Relaxed structures: Im-3m W(110) on Cc Cu2SiSe3(010)

12 cells of W(110) on 2 of Cu2SiSe3(010), with [3-31] along [001]; the film is strained by +3.0% and −3.6% in the plane and +0.4% along its normal. The learned potential PET-MAD placed the film on the substrate, for up to three pairs of terminations. DFT then relaxed up to 6 Å on each side of the interface, with the rest of the substrate held and the rest of the film rigid, and the same atoms of each slab alone.

The interface (Cu32Se48Si16W72), relaxed in r2SCAN+rVV10:
168
Lattice="2.1079 6.3166 0 -11.1983 6.3166 0 0 0 48" pbc="T T F"
Se -8.831 5.409 6.551
Se -2.178 5.409 6.551
Se 0.068 2.44 6.71
Se -4.477 8.757 6.71
Si -1.809 3.396 7.406
Si -6.354 9.713 7.406
Cu -10.635 6.58 7.556
Cu -3.982 6.58 7.556
Se -3.254 2.298 8.704
Cu -7.942 6.154 8.65
Cu -1.288 6.154 8.65
Se -7.799 8.614 8.704
Cu -10.094 9.391 8.796
Cu -3.441 9.391 8.796
Se -5.579 5.5 8.923
Se 1.075 5.5 8.923
Cu -2.29 3.161 10.711
Si -4.443 6.156 10.74
Cu -6.835 9.478 10.711
Si -8.988 12.473 10.74
Se 0.008 2.242 10.819
Se -8.919 5.552 10.766
Se -2.266 5.552 10.766
Se -4.537 8.559 10.819
Se -3.304 2.386 12.733
Se -5.598 5.404 12.664
Se 1.055 5.404 12.664
Se -7.849 8.702 12.733
Si -10.019 9.323 12.735
Si -3.366 9.323 12.735
Cu -7.871 6.314 12.759
Cu -1.218 6.314 12.759
Se 0.04 2.358 14.572
Cu -11.144 6.299 14.607
Cu -4.49 6.3 14.607
Se -4.506 8.675 14.572
Cu -2.218 3.141 14.723
Cu -6.763 9.458 14.723
Se -8.886 5.517 14.758
Se -2.233 5.517 14.758
Cu 1.054 3.156 16.571
Se -5.577 5.544 16.597
Se 1.077 5.544 16.597
Si -7.747 6.164 16.596
Si -1.094 6.164 16.596
Cu -3.491 9.473 16.571
Se -3.326 2.246 16.666
Se -7.871 8.563 16.666
Se -8.925 5.404 18.507
Se -2.272 5.404 18.507
Se 0.023 2.386 18.576
Si -2.147 3.006 18.577
Cu -4.545 6.314 18.602
Cu 2.108 6.314 18.602
Se -4.523 8.702 18.576
Si -6.693 9.323 18.577
Se -3.287 2.358 20.415
Cu -7.817 6.299 20.45
Cu -1.164 6.3 20.45
Se -7.832 8.675 20.415
Cu -5.544 3.141 20.566
Se -5.56 5.517 20.601
Se 1.094 5.517 20.601
Cu -10.09 9.458 20.566
Cu -2.272 3.156 22.414
Se -8.903 5.544 22.44
Se -2.25 5.544 22.44
Si -4.42 6.164 22.438
Cu -6.817 9.473 22.414
Si -8.965 12.481 22.438
Se 0.001 2.246 22.509
Se -4.544 8.563 22.509
Se 1.015 5.37 24.319
Se -3.328 2.384 24.398
Se -5.527 5.453 24.396
Cu -7.781 6.31 24.383
Cu -1.206 6.319 24.417
Si -10.013 9.305 24.399
Si -3.376 9.351 24.438
Se -7.852 8.68 24.491
Se -0.12 2.263 26.079
Cu -10.986 6.221 26.099
Cu -2.308 3.292 26.345
Cu -4.381 6.49 26.285
Se -4.562 8.857 26.266
Se -8.834 5.377 26.351
Se -2.178 5.63 26.455
Cu -7.458 9.514 26.812
Cu -0.359 3.047 28.321
Se -8.657 8.136 28.346
Se -3.128 2.165 28.388
Se 1.626 5.964 28.409
Se -5.641 6.325 28.397
Cu -3.901 9.682 28.434
Si -1.27 5.174 28.523
Si -6.561 11.074 28.583
W -7.581 6.677 30.239
W 0.366 7.22 30.277
W -2.004 3.53 30.378
W 0.552 4.547 30.363
W -4.797 5.091 30.442
W -4.954 7.75 30.418
W -10.313 8.256 30.354
W -7.762 9.35 30.393
W -8.086 11.924 30.399
W -2.281 6.162 30.483
W -2.435 8.8 30.451
W -5.274 10.322 30.498
W -0.594 2.727 32.584
W -0.803 5.38 32.592
W -6.174 5.894 32.61
W 1.746 6.428 32.609
W -8.987 7.468 32.581
W -1.049 8.011 32.636
W -6.431 8.502 32.607
W -9.211 10.109 32.591
W -6.628 11.169 32.648
W -3.383 4.311 32.654
W -3.629 6.963 32.657
W -3.842 9.583 32.673
W -1.969 3.535 34.846
W 0.589 4.577 34.843
W -10.379 8.268 34.846
W -7.822 9.319 34.843
W -4.782 5.112 34.87
W -2.201 6.161 34.87
W -7.589 6.693 34.86
W 0.36 7.211 34.851
W -5.019 7.739 34.867
W -2.439 8.793 34.875
W -5.247 10.372 34.859
W -8.046 11.956 34.853
W -0.582 2.741 37.104
W -3.382 4.32 37.104
W -0.813 5.373 37.104
W -6.181 5.899 37.104
W 1.756 6.426 37.104
W -3.612 6.952 37.104
W -8.981 7.478 37.104
W -1.043 8.005 37.104
W -6.412 8.531 37.104
W -3.843 9.584 37.104
W -9.212 10.11 37.104
W -6.643 11.163 37.104
W -1.979 3.529 39.339
W 0.59 4.582 39.339
W -4.779 5.108 39.339
W -2.21 6.161 39.339
W -7.578 6.687 39.339
W 0.359 7.214 39.339
W -5.009 7.74 39.339
W -10.378 8.266 39.339
W -2.44 8.793 39.339
W -7.809 9.319 39.339
W -5.24 10.372 39.339
W -8.04 11.951 39.339
W -0.576 2.736 41.496
W -3.376 4.316 41.496
W -0.807 5.368 41.496
W -6.175 5.895 41.496
W 1.762 6.421 41.496
W -3.606 6.947 41.496
W -8.975 7.474 41.496
W -1.037 8 41.496
W -6.406 8.527 41.496
W -3.837 9.579 41.496
W -9.205 10.106 41.496
W -6.636 11.159 41.496

The strained slab of Im-3m W(110) alone (W72), relaxed in r2SCAN+rVV10:
72
Lattice="2.1079 6.3166 0 -11.1983 6.3166 0 0 0 25.6" pbc="T T F"
W -2.018 3.493 7.261
W 0.551 4.546 7.261
W -4.817 5.072 7.261
W -2.249 6.125 7.261
W -7.617 6.651 7.261
W 0.32 7.177 7.261
W -5.048 7.704 7.261
W -10.417 8.23 7.261
W -2.479 8.756 7.261
W -7.848 9.283 7.261
W -5.279 10.335 7.261
W -8.079 11.915 7.261
W -0.62 2.704 9.432
W -3.42 4.283 9.432
W -0.851 5.336 9.432
W -6.219 5.862 9.432
W 1.718 6.388 9.432
W -3.65 6.915 9.432
W -9.019 7.441 9.432
W -1.081 7.968 9.432
W -6.45 8.494 9.432
W -3.881 9.547 9.432
W -9.25 10.073 9.432
W -6.681 11.126 9.432
W -2.02 3.494 11.677
W 0.549 4.546 11.677
W -4.82 5.073 11.677
W -2.251 6.126 11.677
W -7.62 6.652 11.677
W 0.318 7.178 11.677
W -5.051 7.705 11.677
W -10.419 8.231 11.677
W -2.482 8.758 11.677
W -7.85 9.284 11.677
W -5.281 10.337 11.677
W -8.081 11.916 11.677
W -0.622 2.704 13.923
W -3.421 4.284 13.923
W -0.852 5.336 13.923
W -6.221 5.863 13.923
W 1.717 6.389 13.923
W -3.652 6.915 13.923
W -9.02 7.442 13.923
W -1.083 7.968 13.923
W -6.451 8.495 13.923
W -3.882 9.547 13.923
W -9.251 10.074 13.923
W -6.682 11.127 13.923
W -2.018 3.492 16.157
W 0.551 4.545 16.157
W -4.818 5.071 16.157
W -2.249 6.124 16.157
W -7.618 6.651 16.157
W 0.32 7.177 16.157
W -5.049 7.703 16.157
W -10.417 8.23 16.157
W -2.48 8.756 16.157
W -7.848 9.283 16.157
W -5.279 10.335 16.157
W -8.079 11.914 16.157
W -0.615 2.7 18.315
W -3.415 4.279 18.315
W -0.846 5.332 18.315
W -6.214 5.858 18.315
W 1.723 6.385 18.315
W -3.645 6.911 18.315
W -9.014 7.437 18.315
W -1.076 7.964 18.315
W -6.445 8.49 18.315
W -3.876 9.543 18.315
W -9.245 10.069 18.315
W -6.675 11.122 18.315
